Relaxed crystal structures

Ba8SrAu4ReO16 (Pm), relaxed in r2SCAN:
{"group": "Pm", "cell": {"a": 7.449, "b": 9.306, "c": 8.2, "beta": 93.1}, "sites": [["Ba", "2c", 0, 0.219, 0], ["Ba", "2c", 0.0131, 0.2565, 0.508], ["Ba", "2c", 0.4788, 0.2276, 0.0084], ["Ba", "2c", 0.4822, 0.2914, 0.4952], ["Sr", "1a", 0.6598, 0, 0.7068], ["Au", "1a", 0.2854, 0, 0.2747], ["Au", "1a", 0.7863, 0, 0.2551], ["Au", "1b", 0.2397, 0.5, 0.7693], ["Au", "1b", 0.7294, 0.5, 0.7702], ["Re", "1b", 0.7616, 0.5, 0.2174], ["O", "1a", 0.2331, 0, 0.0291], ["O", "1a", 0.3905, 0, 0.5133], ["O", "1a", 0.7309, 0, 0.0048], ["O", "1a", 0.8554, 0, 0.4978], ["O", "1b", 0.245, 0.5, 0.5013], ["O", "1b", 0.5355, 0.5, 0.1318], ["O", "1b", 0.7878, 0.5, 0.4371], ["O", "1b", 0.956, 0.5, 0.1019], ["O", "2c", 0.2398, 0.2825, 0.768], ["O", "2c", 0.2599, 0.2165, 0.2655], ["O", "2c", 0.7292, 0.2756, 0.7572], ["O", "2c", 0.7572, 0.3023, 0.2259]]}

Ba8SrAu4RuO16 (Cm), relaxed in r2SCAN:
{"group": "Cm", "cell": {"a": 12.316, "b": 11.937, "c": 7.131, "beta": 92.91}, "sites": [["Ba", "2a", 0, 0, 0], ["Ba", "2a", 0.0044, 0, 0.492], ["Ba", "2a", 0.3218, 0, 0.3911], ["Ba", "2a", 0.52, 0, 0.9549], ["Ba", "4b", 0.2546, 0.2837, 0.9819], ["Ba", "4b", 0.2564, 0.278, 0.4825], ["Sr", "2a", 0.2602, 0, 0.8597], ["Au", "4b", 0.0039, 0.2574, 0.7147], ["Au", "4b", 0.0057, 0.2575, 0.2253], ["Ru", "2a", 0.6024, 0, 0.4609], ["O", "4b", 0.113, 0.3851, 0.6731], ["O", "4b", 0.1153, 0.387, 0.2488], ["O", "4b", 0.1285, 0.1422, 0.7441], ["O", "4b", 0.1291, 0.1433, 0.2527], ["O", "4b", 0.3781, 0.1324, 0.7059], ["O", "4b", 0.3808, 0.134, 0.1541], ["O", "4b", 0.3968, 0.3666, 0.231], ["O", "4b", 0.3977, 0.3667, 0.745]]}

Ba8Sr2Au3WO16 (P-4m2), relaxed in r2SCAN:
{"group": "P-4m2", "cell": {"a": 8.638, "c": 7.049}, "sites": [["Ba", "8l", 0.2297, 0.2791, 0.2477], ["Sr", "2g", 0, 0.5, 0.8145], ["Au", "1a", 0, 0, 0], ["Au", "1b", 0.5, 0.5, 0], ["Au", "1c", 0.5, 0.5, 0.5], ["W", "1d", 0, 0, 0.5], ["O", "4j", 0.2165, 0, 0.4659], ["O", "4j", 0.2389, 0, 0.0124], ["O", "4k", 0.2457, 0.5, 0.9815], ["O", "4k", 0.2634, 0.5, 0.5134]]}

Ba8Sr2Au3RhO16 (Pmm2), relaxed in r2SCAN:
{"group": "Pmm2", "cell": {"a": 8.544, "b": 8.546, "c": 7.01}, "sites": [["Ba", "4i", 0.2262, 0.2249, 0], ["Ba", "4i", 0.2796, 0.2772, 0.4985], ["Sr", "1a", 0, 0, 0.5461], ["Sr", "1d", 0.5, 0.5, 0.0328], ["Au", "1b", 0, 0.5, 0.2498], ["Au", "1b", 0, 0.5, 0.7508], ["Au", "1c", 0.5, 0, 0.7495], ["Rh", "1c", 0.5, 0, 0.25], ["O", "2e", 0.2596, 0, 0.7311], ["O", "2e", 0.2778, 0, 0.2723], ["O", "2f", 0.2382, 0.5, 0.7687], ["O", "2f", 0.2388, 0.5, 0.2315], ["O", "2g", 0, 0.2605, 0.7334], ["O", "2g", 0, 0.2608, 0.267], ["O", "2h", 0.5, 0.2385, 0.7669], ["O", "2h", 0.5, 0.2418, 0.2286]]}

Ba8Sr2Au3IrO16 (Pmm2), relaxed in r2SCAN:
{"group": "Pmm2", "cell": {"a": 8.541, "b": 8.543, "c": 7.022}, "sites": [["Ba", "4i", 0.2259, 0.2249, 0], ["Ba", "4i", 0.2796, 0.2772, 0.4999], ["Sr", "1a", 0, 0, 0.4538], ["Sr", "1d", 0.5, 0.5, 0.9665], ["Au", "1b", 0, 0.5, 0.2485], ["Au", "1b", 0, 0.5, 0.7494], ["Au", "1c", 0.5, 0, 0.2493], ["Ir", "1c", 0.5, 0, 0.7488], ["O", "2e", 0.2591, 0, 0.2686], ["O", "2e", 0.2766, 0, 0.7288], ["O", "2f", 0.2383, 0.5, 0.2305], ["O", "2f", 0.2391, 0.5, 0.7676], ["O", "2g", 0, 0.2605, 0.2661], ["O", "2g", 0, 0.2608, 0.7322], ["O", "2h", 0.5, 0.239, 0.2314], ["O", "2h", 0.5, 0.2408, 0.7695]]}

Ba8Sr2PdAu3O16 (P-4m2), relaxed in r2SCAN:
{"group": "P-4m2", "cell": {"a": 8.532, "c": 6.986}, "sites": [["Ba", "8l", 0.2213, 0.276, 0.248], ["Sr", "2g", 0, 0.5, 0.7409], ["Pd", "1a", 0, 0, 0], ["Au", "1b", 0.5, 0.5, 0], ["Au", "1c", 0.5, 0.5, 0.5], ["Au", "1d", 0, 0, 0.5], ["O", "4j", 0.2354, 0, 0.0206], ["O", "4j", 0.2395, 0, 0.4812], ["O", "4k", 0.2608, 0.5, 0.5176], ["O", "4k", 0.2606, 0.5, 0.9803]]}

Ba8SrAu4TaO16 (P1), relaxed in r2SCAN:
{"group": "P1", "cell": {"a": 7.765, "b": 7.13, "c": 9.941, "alpha": 90.76, "beta": 91.74, "gamma": 91.79}, "sites": [["Ba", "1a", 0.7773, 0.5, 0.2227], ["Ba", "1a", 0.2513, 0.4669, 0.7612], ["Ba", "1a", 0.2294, 0.5254, 0.1547], ["Ba", "1a", 0.2703, 0.0116, 0.3], ["Ba", "1a", 0.2623, -0.0284, 0.7284], ["Ba", "1a", 0.754, -0.0022, 0.2852], ["Ba", "1a", 0.7391, -0.0167, 0.6691], ["Ba", "1a", 0.7678, 0.4807, 0.7429], ["Ta", "1a", -0.0389, 0.1679, 0.9875], ["Sr", "1a", 0.4867, 0.4809, 0.45], ["Au", "1a", 0.0104, 0.2749, 0.4948], ["Au", "1a", 0.4962, 0.2424, 0.0092], ["Au", "1a", 0.5391, 0.7995, -0.019], ["Au", "1a", 0.0157, 0.7188, 0.4843], ["O", "1a", -0.0253, 0.1692, 0.7923], ["O", "1a", 0.521, 0.2323, 0.8067], ["O", "1a", 0.8787, 0.4111, -0.0128], ["O", "1a", 0.7457, 0.2758, 0.4802], ["O", "1a", 0.007, 0.1899, 0.1808], ["O", "1a", 0.4857, 0.2909, 0.218], ["O", "1a", 0.214, 0.2065, -0.0338], ["O", "1a", 0.2706, 0.2523, 0.519], ["O", "1a", 0.5144, 0.7727, 0.1858], ["O", "1a", 0.0202, 0.7463, 0.2817], ["O", "1a", 0.278, 0.7284, 0.4955], ["O", "1a", 0.2973, 0.7163, -0.0447], ["O", "1a", 0.5429, 0.7476, 0.78], ["O", "1a", 0.0097, 0.7192, 0.6867], ["O", "1a", 0.7502, 0.7166, 0.4704], ["O", "1a", 0.7899, 0.9624, -0.0009]]}

Ba8SrAu4ZrO16 (P1), relaxed in r2SCAN:
{"group": "P1", "cell": {"a": 7.778, "b": 7.029, "c": 9.924, "alpha": 88.26, "beta": 90.5, "gamma": 92.23}, "sites": [["Ba", "1a", 0.7773, 0.5, 0.2227], ["Ba", "1a", 0.2456, 0.5595, 0.7909], ["Ba", "1a", 0.2532, 0.4919, 0.1958], ["Ba", "1a", 0.2773, -0.006, 0.2775], ["Ba", "1a", 0.2687, 0.0631, 0.6952], ["Ba", "1a", 0.7613, 0.0028, 0.2856], ["Ba", "1a", 0.744, 0.058, 0.6692], ["Ba", "1a", 0.7847, 0.5797, 0.7991], ["Zr", "1a", -0.0344, 0.1408, 0.9774], ["Sr", "1a", 0.5118, 0.5207, 0.516], ["Au", "1a", 0.0174, 0.3063, 0.4701], ["Au", "1a", 0.5087, 0.2766, -0.0303], ["Au", "1a", 0.5324, 0.8157, -0.0018], ["Au", "1a", 0.02, 0.756, 0.5016], ["O", "1a", -0.0153, 0.2563, 0.7907], ["O", "1a", 0.5195, 0.3353, 0.7591], ["O", "1a", 0.7662, 0.3239, -0.0068], ["O", "1a", 0.7509, 0.3001, 0.4582], ["O", "1a", 0.0157, 0.2073, 0.1666], ["O", "1a", 0.5044, 0.2488, 0.1711], ["O", "1a", 0.252, 0.2465, -0.0449], ["O", "1a", 0.278, 0.2892, 0.4661], ["O", "1a", 0.5332, 0.7561, 0.2021], ["O", "1a", 0.0211, 0.7396, 0.298], ["O", "1a", 0.2826, 0.7628, 0.5102], ["O", "1a", 0.2813, 0.7571, 0.0053], ["O", "1a", 0.518, 0.8211, 0.7939], ["O", "1a", 0.0164, 0.8061, 0.7012], ["O", "1a", 0.7568, 0.7576, 0.501], ["O", "1a", 0.802, 0.9024, -0.013]]}

Ba8Sr2AgAu3O16 (P-4m2), relaxed in r2SCAN:
{"group": "P-4m2", "cell": {"a": 8.56, "c": 6.98}, "sites": [["Ag", "1a", 0, 0, 0], ["Ba", "8l", 0.2228, 0.2773, 0.2493], ["Sr", "2g", 0, 0.5, 0.7492], ["Au", "1b", 0.5, 0.5, 0], ["Au", "1c", 0.5, 0.5, 0.5], ["Au", "1d", 0, 0, 0.5], ["O", "4j", 0.2385, 0, 0.4819], ["O", "4j", 0.2387, 0, 0.021], ["O", "4k", 0.2612, 0.5, 0.519], ["O", "4k", 0.2613, 0.5, 0.9809]]}

Ba5Au2O8 (I4/mmm), no spin, relaxed in r2SCAN:
{"group": "I4/mmm", "cell": {"a": 8.665, "c": 7.011}, "sites": [["Ba", "2a", 0, 0, 0], ["Ba", "8h", 0.2774, 0.2774, 0], ["Au", "4d", 0, 0.5, 0.25], ["O", "16n", 0, 0.2645, 0.2353]]}
